Relaxed structures from a DFT study of these cases:
- a Se vacancy with added 2 H near the interface of amorphous HfO2 on monolayer WSe2
- a Se vacancy near the interface of amorphous HfO2 on monolayer WSe2

They can include metastable forms and reference structures, such as a clean host or a free molecule. Learned potentials proposed many of the starting structures, and made any amorphous part.

A periodic cell (H10Hf50O104Se31W16, charge -3, net moment 1 μB), relaxed in r2SCAN+rVV10:
211
Lattice="13.1978 0 0 0 11.4296 0 0 0 20.1295" pbc="T T T"
Se 5.247 0.641 1.388
Se 8.686 0.654 1.425
Se 1.912 0.621 1.539
Se 3.577 3.447 1.538
Se 6.939 3.469 1.46
Se 10.293 3.502 1.519
Se 5.226 6.326 1.515
Se 8.592 6.382 1.486
Se 3.547 9.209 1.53
Se 10.268 9.222 1.548
Se 6.943 9.259 1.494
Se 11.915 0.646 1.583
Se 0.329 3.495 1.566
Se 1.968 6.335 1.597
Se 11.912 6.35 1.564
Se 0.325 9.2 1.579
W 5.254 2.452 3.12
W 8.629 2.51 3.126
W 6.938 5.388 3.121
W 5.234 8.286 3.129
W 3.637 11.138 3.093
W 6.981 11.278 3.058
W 1.958 2.505 3.228
W 11.885 2.554 3.236
W 3.624 5.339 3.207
W 10.232 5.41 3.181
W 11.879 8.248 3.235
W 1.98 8.255 3.241
W 8.579 8.289 3.161
W 10.23 11.134 3.202
W 0.321 5.383 3.25
W 0.338 11.101 3.257
H 5.775 0.826 4.038
Se 6.923 3.433 4.747
Se 6.877 9.357 4.743
Se 8.54 0.667 4.842
Se 10.191 3.507 4.848
Se 5.301 6.364 4.775
Se 8.543 6.367 4.809
Se 3.686 9.299 4.845
Se 2.083 0.605 4.884
Se 11.87 0.643 4.904
Se 3.672 3.378 4.863
Se 0.33 3.481 4.915
Se 1.999 6.327 4.889
Se 11.85 6.34 4.901
Se 0.331 9.191 4.917
Se 10.195 9.22 4.87
H 6.11 0.814 6.3
H 2.997 5.864 6.973
H 5.906 6.625 7.018
O 5.479 3.425 7.306
H 8.508 7.121 7.288
H 0.416 0.335 7.489
O 3.566 6.11 7.72
O 0.16 10.856 7.723
O 0.979 2.067 7.772
O 10.978 2.544 7.821
O 6.193 6.313 7.893
Hf 6.004 1.625 7.965
O 8.441 7.761 8.012
O 2.842 9.377 8.207
O 4.05 0.942 8.306
O 8.009 1.374 8.529
O 13.111 5.021 8.531
Hf 12.719 3.131 8.61
O 1.064 7.667 8.554
Hf 5.057 4.681 8.732
O 11.967 8.649 8.931
O 6.048 11.147 9.044
Hf 2.439 1.895 9.077
O 3.201 3.793 9.135
O 10.712 6.393 9.064
Hf 3.016 7.504 9.11
Hf 0.694 9.653 9.112
Hf 9.946 2.044 9.349
Hf 10.047 8.259 9.336
Hf 4.087 10.486 9.301
O 5.028 8.515 9.36
Hf 6.857 7.51 9.474
O 8.799 3.765 9.639
Hf 12.771 6.684 9.575
O 9.907 11.248 9.72
O 5.826 3.016 9.784
O 2.122 11.397 9.81
O 8.161 9.217 9.896
Hf 7.833 11.252 9.919
O 11.86 1.35 10.168
O 0.892 2.942 10.226
O 6.528 5.585 10.205
O 4.065 6.013 10.245
O 11.318 3.636 10.353
Hf 9.948 5.187 10.64
O 1.64 6.242 10.613
O 2.286 9.039 10.634
O 8.855 7.048 10.772
O 13.092 10.573 10.93
Hf 7.308 3.303 11.029
Hf 2.423 4.379 10.979
O 3.201 2.097 11.131
O 8.389 1.446 11.151
O 13.148 8.029 11.209
O 10.537 9.008 11.246
Hf 11.215 11.147 11.289
O 11.618 6.061 11.427
O 4.285 10.761 11.381
O 6.422 7.873 11.611
O 7.073 10.507 11.728
Hf 12.688 2.673 11.774
Hf 1.735 10.983 11.845
Hf 5.269 6.08 11.893
Hf 1.753 7.741 12.141
Hf 8.481 8.77 12.092
O 8.914 4.341 12.169
Hf 4.399 1.293 12.446
O 6.302 1.927 12.373
O 0.929 4.229 12.381
O 3.817 4.654 12.389
O 6.392 4.474 12.515
O 3.849 7.805 12.486
O 11.237 1.313 12.605
Hf 5.311 9.385 12.621
O 0.763 1.227 12.654
Hf 11.733 7.659 12.672
O 9.381 10.659 12.911
Hf 7.653 0.525 13.171
O 1.399 9.483 13.17
O 11.815 3.726 13.322
O 2.964 0.164 13.381
O 9.777 8.063 13.541
O 0.465 7.088 13.604
O 7.203 8.953 13.747
O 11.97 9.489 13.746
O 5.608 11.293 13.653
O 8.601 2.243 13.849
Hf 7.865 4.217 13.946
O 3.685 2.472 14.008
Hf 0.07 5.043 14.115
O 7.999 6.222 14.132
O 5.26 6.301 14.073
Hf 10.582 2.401 14.211
O 11.463 6.198 14.174
Hf 4.269 4.359 14.426
Hf 1.862 1.513 14.474
O 2.671 5.608 14.545
O 4.849 8.999 14.635
O 0.672 3.099 14.821
Hf 10.273 9.974 14.793
O 10.56 0.568 15.09
O 6.224 3.849 15.064
Hf 6.66 7.548 15.111
Hf 0.372 9.326 15.127
O 7.68 0.022 15.165
O 9.622 4.266 15.162
Hf 9.772 6.482 15.186
Hf 3.532 7.297 15.225
O 1.176 11.245 15.449
Hf 5.613 10.747 15.607
O 2.211 8.683 15.757
O 10.176 8.309 16.009
O 11.482 2.608 16.094
O 13.167 5.137 16.125
O 11.952 10.147 16.205
O 5.201 7.117 16.413
O 2.261 2.083 16.482
O 4.194 4 16.534
O 7.95 6.849 16.479
O 13.142 7.833 16.619
O 6.663 9.375 16.643
O 6.03 1.146 16.715
O 3.982 11.097 16.81
O 8.09 2.873 16.887
Hf 0.221 3.2 16.894
Hf 11.4 0.572 17.044
Hf 8.221 0.791 17.041
O 2.953 6.538 17.016
O 9.558 10.664 16.959
Hf 6.153 3.381 17.066
O 10.203 5.838 17.124
Hf 10.081 3.732 17.26
Hf 1.92 0.124 17.405
O 0.054 1.169 17.593
Hf 12.403 6.153 17.818
Hf 1.718 7.967 17.793
O 9.941 1.661 17.923
Hf 10.612 8.999 17.878
O 6.435 5.123 18.033
Hf 3.168 3.121 18.1
O 11.893 4.118 18.134
Hf 4.705 6.427 18.211
O 1.384 9.906 18.252
O 1.37 3.753 18.378
Hf 8.114 6.407 18.364
Hf 5.024 0.526 18.499
O 7.269 0.029 18.619
O 8.801 8.397 18.643
O 5.174 2.609 18.664
Hf 6.96 9.406 18.654
O 3.065 1.132 18.791
O 0.81 6.586 18.84
O 11.393 7.538 18.826
O 11.46 10.683 18.77
O 8.978 4.561 18.92
O 6.411 7.455 18.91
O 3.603 8.03 18.889
O 3.561 4.973 19.124
H 4.076 8.873 19.14
O 5.138 10.06 19.114
H 2.65 5.298 19.277
H 12.294 10.617 19.255
H 8.495 3.994 19.543

A periodic cell (H10Hf50O104Se31W16, charge -2), relaxed in r2SCAN+rVV10:
211
Lattice="13.1978 0 0 0 11.4296 0 0 0 20.1295" pbc="T T T"
Se 5.303 0.643 1.373
Se 8.693 0.644 1.444
Se 3.611 3.478 1.544
Se 6.903 3.458 1.505
Se 10.289 3.492 1.53
Se 5.252 6.349 1.54
Se 8.617 6.363 1.504
Se 6.997 9.202 1.471
Se 1.957 0.632 1.558
Se 11.942 0.645 1.586
Se 0.335 3.514 1.563
Se 2.004 6.368 1.604
Se 11.931 6.354 1.573
Se 0.371 9.216 1.597
Se 10.303 9.214 1.552
Se 3.613 9.302 1.6
W 6.985 11.152 3.036
W 5.153 2.407 3.146
W 8.614 2.503 3.14
W 6.95 5.394 3.141
W 1.976 2.538 3.228
W 11.897 2.553 3.24
W 3.641 5.36 3.228
W 10.252 5.398 3.194
W 5.328 8.313 3.152
W 8.614 8.275 3.174
W 11.916 8.254 3.244
W 10.258 11.124 3.203
W 3.688 11.327 3.171
W 0.349 5.401 3.252
W 2.019 8.279 3.258
W 0.373 11.12 3.276
H 5.653 0.505 4.019
Se 6.884 3.408 4.739
Se 8.531 0.633 4.816
Se 8.573 6.349 4.827
Se 5.322 6.383 4.796
Se 6.944 9.319 4.795
Se 3.731 9.361 4.831
Se 11.883 0.646 4.91
Se 2.072 0.676 4.934
Se 3.652 3.4 4.902
Se 0.337 3.5 4.914
Se 10.194 3.491 4.857
Se 2.016 6.35 4.902
Se 11.876 6.343 4.906
Se 0.369 9.205 4.932
Se 10.236 9.219 4.879
H 6.109 0.867 6.266
H 5.871 6.639 7.035
H 2.92 5.803 7.053
O 5.453 3.433 7.29
H 8.505 7.085 7.306
H 0.399 0.354 7.518
O 3.557 6.113 7.712
O 0.155 10.861 7.712
O 0.963 2.076 7.774
O 10.978 2.537 7.821
O 6.175 6.313 7.897
Hf 5.992 1.636 7.966
O 8.43 7.751 8.006
O 2.835 9.382 8.199
O 4.036 0.949 8.293
O 8.002 1.371 8.512
O 13.106 5.032 8.515
Hf 12.707 3.146 8.621
O 1.058 7.673 8.55
Hf 5.043 4.681 8.733
O 11.96 8.651 8.924
O 6.039 11.149 9.018
Hf 2.427 1.899 9.078
O 3.184 3.801 9.131
O 10.703 6.398 9.053
Hf 3.01 7.512 9.115
Hf 0.683 9.658 9.109
Hf 9.935 2.038 9.347
Hf 10.037 8.264 9.328
Hf 4.08 10.49 9.291
O 5.018 8.518 9.354
Hf 6.849 7.504 9.476
O 8.793 3.763 9.627
Hf 12.761 6.69 9.571
O 9.897 11.237 9.718
O 5.823 3.004 9.758
O 2.111 11.401 9.805
O 8.146 9.215 9.881
Hf 7.824 11.249 9.905
O 11.828 1.351 10.198
O 0.876 2.942 10.232
O 6.522 5.568 10.205
O 4.062 6.018 10.24
O 11.314 3.644 10.349
Hf 9.937 5.189 10.627
O 1.634 6.247 10.61
O 2.273 9.043 10.631
O 8.837 7.048 10.758
O 13.079 10.576 10.928
Hf 7.299 3.309 11.018
Hf 2.405 4.381 10.982
O 8.389 1.449 11.136
O 3.193 2.106 11.124
O 13.138 8.03 11.208
O 10.525 9 11.238
Hf 11.198 11.138 11.304
O 11.602 6.067 11.419
O 4.279 10.766 11.37
O 6.41 7.869 11.602
O 7.068 10.506 11.714
Hf 12.671 2.671 11.786
Hf 1.723 10.988 11.839
Hf 5.256 6.078 11.89
Hf 1.741 7.744 12.14
Hf 8.469 8.767 12.082
O 8.895 4.347 12.153
O 6.296 1.921 12.347
Hf 4.392 1.295 12.434
O 0.911 4.24 12.382
O 3.796 4.665 12.39
O 6.367 4.463 12.516
O 3.838 7.807 12.473
O 11.244 1.293 12.648
Hf 5.297 9.383 12.607
O 0.761 1.235 12.653
Hf 11.718 7.661 12.667
O 9.378 10.662 12.896
Hf 7.65 0.527 13.151
O 1.388 9.489 13.17
O 11.805 3.724 13.334
O 2.959 0.165 13.373
O 9.762 8.063 13.533
O 0.455 7.104 13.618
O 5.606 11.297 13.638
O 7.184 8.952 13.733
O 11.948 9.507 13.723
O 8.584 2.248 13.833
Hf 7.856 4.22 13.934
O 3.682 2.474 14
Hf 0.059 5.047 14.12
O 7.992 6.224 14.115
O 5.246 6.305 14.07
Hf 10.563 2.402 14.223
O 11.454 6.199 14.167
Hf 4.268 4.361 14.422
Hf 1.861 1.517 14.466
O 2.668 5.609 14.562
O 4.829 9.001 14.625
O 0.677 3.11 14.827
Hf 10.257 9.985 14.786
O 6.224 3.858 15.065
Hf 6.649 7.544 15.094
Hf 0.358 9.335 15.107
O 7.69 11.42 15.146
O 10.442 0.589 15.154
O 9.615 4.264 15.157
Hf 9.762 6.48 15.175
Hf 3.519 7.299 15.236
O 1.177 11.241 15.443
Hf 5.617 10.743 15.579
O 2.172 8.668 15.773
O 10.174 8.313 15.988
O 11.486 2.603 16.098
O 13.158 5.151 16.136
O 11.937 10.182 16.158
O 5.196 7.122 16.413
O 2.265 2.077 16.478
O 4.197 3.996 16.529
O 7.944 6.846 16.461
O 6.673 9.362 16.606
O 6.038 1.142 16.683
O 13.08 7.881 16.68
O 3.987 11.086 16.8
O 8.099 2.869 16.884
Hf 0.223 3.204 16.893
Hf 8.242 0.787 17.006
O 2.951 6.557 17.04
O 9.56 10.639 17.037
Hf 11.395 0.571 17.07
Hf 6.162 3.383 17.062
O 10.189 5.836 17.122
Hf 10.082 3.728 17.26
Hf 1.921 0.125 17.398
O 0.059 1.171 17.592
Hf 12.397 6.146 17.845
Hf 1.707 7.982 17.812
Hf 10.668 8.969 17.849
O 9.946 1.663 17.946
O 6.437 5.124 18.035
Hf 3.179 3.114 18.085
O 11.892 4.114 18.145
Hf 4.714 6.443 18.216
Hf 8.134 6.406 18.34
O 1.377 9.923 18.284
O 1.383 3.754 18.376
Hf 5.034 0.509 18.459
O 7.274 0.037 18.588
O 8.828 8.382 18.626
Hf 7.005 9.408 18.589
O 5.183 2.593 18.655
O 3.074 1.123 18.786
O 11.56 10.633 18.755
O 8.98 4.555 18.926
O 0.809 6.593 18.86
O 6.43 7.465 18.902
O 11.354 7.493 18.867
O 3.598 8.034 18.931
O 3.578 4.969 19.126
O 5.183 10.055 19.107
H 12.458 10.528 19.107
H 2.661 5.294 19.243
H 4.085 8.873 19.166
H 8.472 3.98 19.517

A periodic cell (H10Hf50O104Se31W16, charge -4), relaxed in r2SCAN+rVV10:
211
Lattice="13.1978 0 0 0 11.4296 0 0 0 20.1295" pbc="T T T"
Se 5.278 0.643 1.338
Se 8.741 0.62 1.395
Se 6.95 3.428 1.46
Se 3.568 3.469 1.505
Se 10.319 3.491 1.507
Se 5.247 6.29 1.477
Se 8.611 6.367 1.461
Se 3.569 9.174 1.52
Se 6.957 9.274 1.5
Se 2.037 0.602 1.625
Se 11.979 0.623 1.599
Se 0.345 3.487 1.551
Se 1.985 6.339 1.615
Se 11.943 6.347 1.562
Se 0.37 9.2 1.596
Se 10.306 9.208 1.553
W 7.007 11.338 3.034
W 5.159 2.446 3.081
W 8.675 2.458 3.106
W 6.956 5.369 3.096
W 5.224 8.217 3.116
W 8.605 8.263 3.142
W 3.848 10.999 3.14
W 1.993 2.588 3.237
W 11.913 2.55 3.233
W 3.661 5.328 3.199
W 10.254 5.406 3.169
W 11.919 8.239 3.243
W 10.26 11.121 3.201
W 0.331 5.357 3.252
W 2.018 8.259 3.264
W 0.389 11.083 3.277
H 5.336 0.68 3.92
Se 6.917 3.374 4.682
Se 6.883 9.361 4.686
Se 2.19 0.597 4.836
Se 10.204 3.498 4.832
Se 5.342 6.326 4.776
Se 8.555 6.346 4.794
Se 8.558 0.648 4.854
Se 11.906 0.636 4.903
Se 3.691 3.399 4.892
Se 0.336 3.475 4.934
Se 2.019 6.309 4.885
Se 11.869 6.328 4.9
Se 0.364 9.187 4.939
Se 3.75 9.216 4.91
Se 10.211 9.201 4.861
H 6.077 0.785 6.292
H 3.043 5.916 6.93
H 5.934 6.612 7.006
O 5.498 3.431 7.313
H 8.505 7.149 7.272
H 0.424 0.326 7.458
O 3.564 6.116 7.727
O 0.161 10.861 7.729
O 0.983 2.066 7.771
O 10.969 2.558 7.817
Hf 6.009 1.623 7.941
O 6.198 6.318 7.897
O 8.441 7.771 8.015
O 2.836 9.383 8.217
O 4.055 0.948 8.312
O 8.005 1.381 8.526
O 13.108 5.021 8.548
Hf 12.719 3.127 8.597
O 1.061 7.67 8.559
Hf 5.06 4.686 8.731
O 11.964 8.655 8.936
O 6.048 11.149 9.042
Hf 2.441 1.899 9.074
O 3.202 3.797 9.135
O 10.711 6.398 9.069
Hf 3.014 7.505 9.109
Hf 0.696 9.658 9.111
Hf 9.942 2.056 9.341
Hf 10.046 8.263 9.337
Hf 4.088 10.492 9.303
O 5.026 8.521 9.363
Hf 6.855 7.517 9.472
O 8.792 3.773 9.642
Hf 12.77 6.687 9.58
O 9.902 11.262 9.713
O 5.818 3.026 9.794
O 2.123 11.404 9.815
O 8.161 9.226 9.902
Hf 7.828 11.261 9.919
O 11.87 1.355 10.14
O 0.892 2.947 10.22
O 6.527 5.595 10.209
O 4.063 6.019 10.246
O 11.309 3.637 10.352
Hf 9.945 5.191 10.645
O 1.639 6.246 10.617
O 2.28 9.046 10.641
O 8.856 7.055 10.775
O 13.088 10.576 10.928
Hf 7.301 3.308 11.032
Hf 2.425 4.381 10.977
O 3.198 2.106 11.134
O 8.375 1.452 11.151
O 13.143 8.032 11.214
O 10.536 9.022 11.249
Hf 11.214 11.159 11.271
O 11.615 6.063 11.432
O 4.285 10.765 11.383
O 6.422 7.879 11.614
O 7.067 10.514 11.73
Hf 12.688 2.678 11.761
Hf 1.729 10.981 11.848
Hf 5.268 6.087 11.896
Hf 1.752 7.745 12.145
Hf 8.479 8.78 12.095
O 8.912 4.347 12.173
Hf 4.393 1.294 12.448
O 6.294 1.936 12.386
O 0.927 4.226 12.376
O 3.819 4.656 12.386
O 6.392 4.483 12.519
O 3.848 7.809 12.489
O 11.219 1.331 12.568
Hf 5.311 9.39 12.629
O 0.751 1.227 12.651
Hf 11.732 7.663 12.679
O 9.371 10.663 12.922
Hf 7.642 0.531 13.176
O 1.391 9.482 13.174
O 11.809 3.73 13.309
O 2.954 0.166 13.38
O 9.773 8.069 13.546
O 0.462 7.072 13.592
O 5.596 11.294 13.659
O 8.608 2.244 13.849
O 7.203 8.959 13.751
O 11.975 9.473 13.779
O 3.677 2.474 14.007
Hf 7.866 4.221 13.953
Hf 0.06 5.042 14.109
O 7.996 6.227 14.143
O 5.262 6.306 14.076
Hf 10.587 2.401 14.2
O 11.456 6.2 14.175
Hf 4.271 4.358 14.423
Hf 1.853 1.516 14.476
O 2.673 5.604 14.54
O 4.851 9 14.64
O 0.655 3.095 14.812
Hf 10.263 9.973 14.803
O 10.649 0.555 15.041
O 6.223 3.846 15.062
Hf 6.661 7.561 15.127
O 7.659 0.052 15.164
O 9.62 4.271 15.162
Hf 9.768 6.488 15.197
Hf 3.537 7.292 15.223
Hf 0.369 9.329 15.152
O 1.163 11.252 15.452
Hf 5.601 10.752 15.623
O 2.215 8.675 15.742
O 10.18 8.308 16.022
O 11.469 2.615 16.089
O 13.159 5.137 16.117
O 11.954 10.132 16.258
O 5.202 7.12 16.419
O 2.25 2.093 16.476
O 4.19 3.998 16.527
O 7.951 6.856 16.488
O 13.156 7.814 16.605
O 6.021 1.146 16.737
O 6.66 9.389 16.655
O 3.966 11.109 16.808
O 8.078 2.873 16.876
Hf 0.212 3.203 16.89
O 9.544 10.673 16.872
Hf 11.398 0.582 17.026
O 2.958 6.529 17.008
Hf 8.205 0.79 17.052
Hf 6.145 3.383 17.071
O 10.197 5.838 17.13
Hf 10.068 3.734 17.258
Hf 1.907 0.132 17.414
O 0.042 1.18 17.592
Hf 12.4 6.154 17.814
Hf 1.723 7.953 17.788
O 9.928 1.662 17.902
Hf 10.607 9.023 17.894
O 6.435 5.125 18.028
Hf 3.158 3.129 18.1
O 11.885 4.118 18.127
Hf 4.709 6.426 18.22
O 1.405 9.892 18.217
O 1.359 3.763 18.368
Hf 8.117 6.412 18.378
Hf 5.009 0.534 18.523
O 7.27 0.029 18.633
O 8.798 8.409 18.636
O 5.159 2.622 18.665
Hf 6.95 9.411 18.694
O 3.051 1.144 18.788
O 0.807 6.577 18.834
O 11.398 7.553 18.808
O 11.345 10.743 18.768
O 8.967 4.553 18.915
O 6.413 7.456 18.909
O 3.602 8.027 18.879
O 3.546 4.981 19.11
H 4.067 8.875 19.129
O 5.117 10.057 19.094
H 2.64 5.31 19.282
H 8.494 3.999 19.559
H 11.832 10.927 19.584

A periodic cell (H10Hf50O104Se31W16, charge -3, net moment 1 μB), relaxed in r2SCAN+rVV10:
211
Lattice="13.1978 0 0 0 11.4296 0 0 0 20.1295" pbc="T T T"
Se 8.703 0.646 1.416
Se 5.251 0.656 1.359
Se 6.963 3.483 1.446
Se 3.6 3.454 1.545
Se 10.313 3.507 1.518
Se 5.241 6.335 1.513
Se 8.602 6.383 1.483
Se 3.571 9.217 1.535
Se 6.961 9.285 1.503
Se 1.94 0.63 1.558
Se 11.932 0.649 1.59
Se 0.353 3.5 1.571
Se 1.98 6.353 1.598
Se 11.93 6.358 1.564
Se 0.342 9.213 1.585
Se 10.284 9.227 1.552
W 6.981 11.332 3.042
W 5.308 2.458 3.104
W 8.644 2.506 3.117
W 6.948 5.385 3.122
W 5.249 8.292 3.131
W 3.675 11.131 3.122
W 1.985 2.514 3.236
W 11.905 2.561 3.238
W 3.637 5.36 3.204
W 10.248 5.417 3.18
W 1.998 8.274 3.25
W 8.597 8.284 3.155
W 11.899 8.255 3.239
W 10.237 11.14 3.204
W 0.338 5.391 3.251
W 0.357 11.107 3.268
H 5.142 0.575 3.963
Se 6.902 9.384 4.72
Se 8.532 0.679 4.848
Se 3.711 3.398 4.847
Se 6.951 3.424 4.755
Se 10.204 3.51 4.841
Se 5.317 6.37 4.777
Se 8.554 6.366 4.808
Se 2.094 0.611 4.893
Se 11.877 0.65 4.906
Se 0.349 3.489 4.918
Se 2.01 6.339 4.89
Se 11.865 6.345 4.902
Se 0.345 9.2 4.926
Se 10.206 9.223 4.868
Se 3.708 9.285 4.862
H 6.083 0.814 6.288
H 2.998 5.864 6.975
H 5.907 6.623 7.02
O 5.484 3.425 7.306
H 8.507 7.119 7.289
H 0.415 0.337 7.494
O 3.568 6.111 7.72
O 0.161 10.856 7.724
O 0.979 2.066 7.772
O 10.977 2.545 7.82
O 6.194 6.311 7.895
Hf 6.005 1.623 7.96
O 8.44 7.76 8.012
O 2.842 9.377 8.208
O 4.05 0.943 8.308
O 8.008 1.372 8.525
O 13.111 5.021 8.53
Hf 12.718 3.131 8.61
O 1.065 7.667 8.553
Hf 5.058 4.679 8.733
O 11.967 8.648 8.93
O 6.048 11.145 9.04
Hf 2.439 1.895 9.078
O 3.2 3.794 9.133
O 10.711 6.393 9.063
Hf 3.017 7.504 9.111
Hf 0.694 9.652 9.113
Hf 9.944 2.043 9.346
Hf 10.047 8.259 9.335
Hf 4.088 10.486 9.301
O 5.028 8.514 9.361
Hf 6.857 7.508 9.475
O 8.798 3.764 9.639
Hf 12.771 6.683 9.574
O 9.905 11.248 9.719
O 5.824 3.013 9.783
O 2.122 11.397 9.811
O 8.16 9.217 9.896
Hf 7.831 11.252 9.918
O 11.858 1.349 10.166
O 0.891 2.942 10.226
O 6.529 5.581 10.207
O 4.066 6.013 10.245
O 11.317 3.636 10.352
Hf 9.947 5.186 10.639
O 1.641 6.242 10.612
O 2.285 9.039 10.634
O 8.853 7.047 10.77
O 13.09 10.572 10.93
Hf 7.306 3.303 11.028
Hf 2.423 4.378 10.979
O 8.387 1.446 11.149
O 3.201 2.1 11.131
O 13.148 8.028 11.208
O 10.537 9.008 11.245
Hf 11.213 11.147 11.287
O 11.617 6.061 11.426
O 4.285 10.761 11.381
O 6.422 7.872 11.612
O 7.072 10.507 11.727
Hf 12.686 2.672 11.773
Hf 1.734 10.982 11.845
Hf 5.268 6.079 11.894
Hf 1.753 7.741 12.141
Hf 8.48 8.77 12.091
O 8.911 4.342 12.168
Hf 4.398 1.293 12.445
O 6.301 1.926 12.373
O 0.927 4.23 12.379
O 3.815 4.656 12.39
O 6.388 4.472 12.517
O 3.849 7.805 12.486
O 11.236 1.313 12.603
Hf 5.311 9.384 12.622
O 0.761 1.227 12.652
Hf 11.732 7.659 12.671
O 9.38 10.659 12.91
Hf 7.652 0.525 13.17
O 1.398 9.482 13.17
O 11.813 3.726 13.32
O 2.962 0.163 13.379
O 9.776 8.062 13.539
O 0.464 7.088 13.604
O 7.203 8.953 13.748
O 11.969 9.489 13.746
O 5.607 11.293 13.653
O 8.6 2.243 13.847
Hf 7.863 4.218 13.946
O 3.684 2.472 14.007
Hf 0.067 5.042 14.114
O 7.998 6.223 14.133
O 5.259 6.302 14.075
Hf 10.58 2.401 14.21
O 11.461 6.197 14.172
Hf 4.268 4.359 14.426
Hf 1.86 1.513 14.472
O 2.671 5.609 14.547
O 4.85 8.998 14.636
O 0.67 3.098 14.818
Hf 10.271 9.974 14.792
O 10.56 0.567 15.088
O 6.223 3.85 15.066
Hf 6.66 7.549 15.113
Hf 0.37 9.324 15.127
O 7.679 0.024 15.165
O 9.62 4.265 15.161
Hf 9.772 6.482 15.185
Hf 3.532 7.297 15.227
O 1.172 11.245 15.446
Hf 5.614 10.746 15.607
O 2.209 8.682 15.757
O 10.171 8.31 16.008
O 11.481 2.608 16.093
O 13.166 5.137 16.124
O 11.95 10.146 16.206
O 5.201 7.119 16.416
O 2.257 2.084 16.48
O 4.192 3.999 16.533
O 7.95 6.845 16.481
O 13.141 7.832 16.619
O 6.665 9.377 16.646
O 6.029 1.146 16.715
O 3.979 11.097 16.806
O 8.088 2.873 16.889
Hf 0.22 3.199 16.892
Hf 11.398 0.572 17.043
Hf 8.219 0.791 17.043
O 2.954 6.539 17.018
O 9.556 10.665 16.959
Hf 6.151 3.381 17.068
O 10.209 5.838 17.12
Hf 10.08 3.733 17.258
Hf 1.916 0.123 17.402
O 0.051 1.168 17.592
Hf 12.402 6.152 17.817
Hf 1.716 7.967 17.795
O 9.939 1.662 17.922
Hf 10.612 8.999 17.876
O 6.432 5.123 18.036
Hf 3.166 3.121 18.099
O 11.893 4.116 18.134
Hf 4.704 6.429 18.214
O 1.383 9.906 18.252
O 1.368 3.756 18.375
Hf 8.112 6.409 18.366
Hf 5.017 0.525 18.495
O 7.264 0.033 18.623
O 8.801 8.397 18.643
O 5.17 2.608 18.663
Hf 6.961 9.408 18.66
O 3.059 1.132 18.787
O 0.808 6.586 18.841
O 11.391 7.538 18.825
O 11.454 10.685 18.77
O 8.981 4.564 18.917
O 6.41 7.457 18.912
O 3.6 8.029 18.897
O 3.559 4.973 19.125
H 4.077 8.875 19.136
O 5.135 10.057 19.107
H 2.648 5.298 19.275
H 12.28 10.627 19.268
H 8.5 3.997 19.542
